Relaxed surfaces of Cu2La2Ti3O10 (Cmce)

Miller indices refer to the conventional cell with roughly a = 5.4 Å, b = 28.8 Å, c = 5.4 Å. A slab's termination, or an adsorbate's site, needn't be the most stable one. Unless it was free, the lattice is the bulk crystal's, which may come from another functional.

A (010) slab (4 Cu, 4 La, 20 O and 6 Ti atoms), relaxed in r2SCAN with the first 12 atoms held:
34
Lattice="5.4359 0 0 0 5.4461 0 0 0 28.4121" pbc="T T F"
O 1.359 1.362 11.978
O 4.077 1.362 11.978
Ti 2.718 0.018 12.267
Ti 0 2.705 12.267
O 0 2.829 14.072
O 2.718 5.34 14.072
Cu 1.359 0 15.285
Cu 4.077 0 15.285
Cu 1.359 2.723 15.285
Cu 4.077 2.723 15.285
O 0 0.106 16.499
O 2.718 2.617 16.499
O 1.359 1.362 7.999
O 4.077 1.362 7.999
Ti 2.718 0.044 8.22
Ti 0 2.679 8.22
O 1.359 4.085 8.316
O 4.077 4.085 8.316
O 2.718 0.211 10.017
O 0 2.512 10.017
La 2.718 2.742 10.17
La 0 5.427 10.17
O 1.359 4.085 11.738
O 4.077 4.085 11.738
Ti 0 0.022 18.311
Ti 2.718 2.701 18.311
O 1.359 4.085 18.575
O 4.077 4.085 18.575
O 1.359 1.362 18.776
O 4.077 1.362 18.776
La 0 2.851 20.248
La 2.718 5.319 20.248
O 2.718 2.981 20.634
O 0 5.188 20.634
